Relaxed structures: In0.875Al0.125As0.1875P0.8125/In0.6875Al0.3125As on InP(110)

Each layer is strained to the substrate's lattice, and an alloy is one quasirandom cell.

A superlattice of the two layers (Al14As38In50P26), relaxed in r2SCAN:
128
Lattice="8.3226 0 0 0 11.77 0 0 0 33.5141" pbc="T T T"
P 6.219 10.205 0.867
In 0.001 11.653 0.909
As 2.191 4.522 0.99
P 6.123 4.522 1.038
In 8.278 5.897 0.995
Al 4.206 5.952 0.998
P 2.103 10.199 0.951
In 4.16 11.7 1.029
As 8.313 1.416 3.038
P 4.168 7.258 2.995
In 6.182 8.817 3.016
P 4.163 1.403 3.107
In 2.129 2.927 3.07
In 6.183 2.969 3.084
As 8.316 7.352 3.132
In 2.141 8.802 3.093
P 6.218 10.241 5.129
P 2.094 4.377 5.155
P 6.231 4.417 5.188
In 0.02 5.843 5.24
In 4.146 5.887 5.177
In 0.016 11.665 5.191
In 4.148 11.707 5.193
P 2.11 10.157 5.28
P 4.167 1.434 7.231
P 8.309 1.454 7.219
In 2.095 2.89 7.207
In 6.216 2.93 7.244
P 0.101 7.437 7.229
Al 2.106 8.765 7.241
In 6.219 8.768 7.212
P 4.065 7.346 7.306
In 8.294 5.883 9.242
P 2.096 10.181 9.169
In 0.02 11.678 9.239
As 2.194 4.483 9.282
P 6.121 4.513 9.256
Al 4.186 5.936 9.251
P 6.229 10.263 9.273
In 4.143 11.715 9.277
In 6.178 2.982 11.328
P 4.168 7.248 11.25
In 2.139 8.796 11.323
P 4.159 1.409 11.369
As 8.314 1.437 11.367
In 2.131 2.933 11.39
As 8.314 7.336 11.389
In 6.179 8.815 11.363
P 6.226 4.414 13.443
In 4.143 5.888 13.434
P 2.097 4.374 13.478
In 0.018 5.831 13.506
P 2.106 10.169 13.499
P 6.219 10.258 13.464
In 0.019 11.663 13.5
In 4.143 11.717 13.461
Al 2.089 8.775 15.439
P 4.166 1.436 15.508
In 2.08 2.882 15.53
In 6.241 2.887 15.468
P 0.106 7.439 15.482
P 4.059 7.421 15.493
In 6.237 8.781 15.532
P 8.316 1.414 15.551
As 2.08 10.178 17.473
As 2.073 4.419 17.648
As 6.251 4.425 17.579
In 0.006 5.99 17.565
In 4.157 5.984 17.622
In 4.158 11.741 17.571
In 0 11.753 17.661
As 6.235 10.184 17.767
As 4.153 1.436 19.731
As 8.224 7.459 19.717
In 2.074 2.985 19.827
In 6.246 2.982 19.772
In 2.087 8.873 19.758
Al 6.24 8.859 19.837
As 0.004 1.385 19.902
As 4.26 7.404 19.862
As 2.183 4.592 21.888
As 6.14 4.554 21.873
Al 4.179 6.016 21.895
In 8.308 6.006 21.874
As 6.346 10.222 21.909
In 4.185 11.714 21.869
Al 8.307 11.724 21.907
As 1.984 10.304 21.965
As 8.313 1.401 23.888
As 4.166 7.491 23.893
As 4.17 1.462 23.975
In 2.074 2.988 23.956
In 6.249 2.988 23.954
As 0.001 7.553 23.981
Al 2.086 8.862 23.958
Al 6.242 8.86 23.981
As 2.092 10.194 26.017
As 6.252 4.429 26.117
As 2.075 4.461 26.111
In 4.179 6.011 26.11
In 8.311 6 26.083
As 6.23 10.114 26.118
In 4.183 11.725 26.086
In 8.303 11.724 26.093
As 4.158 1.431 28.23
As 8.226 7.472 28.221
As 0.005 1.361 28.334
In 2.072 2.979 28.261
In 6.252 2.969 28.289
In 2.089 8.876 28.289
Al 6.24 8.862 28.258
As 4.263 7.413 28.362
As 2.181 4.598 30.319
As 6.344 10.21 30.339
As 6.144 4.558 30.376
Al 4.181 6.018 30.396
In 8.308 6.021 30.372
In 4.186 11.704 30.358
Al 8.304 11.727 30.36
As 1.984 10.295 30.505
As 8.302 1.451 32.311
In 2.093 2.999 32.386
Al 6.222 8.859 32.429
As 4.171 1.462 32.452
In 6.22 3.033 32.49
As 4.173 7.416 32.465
As 8.319 7.559 32.487
Al 2.106 8.85 32.513
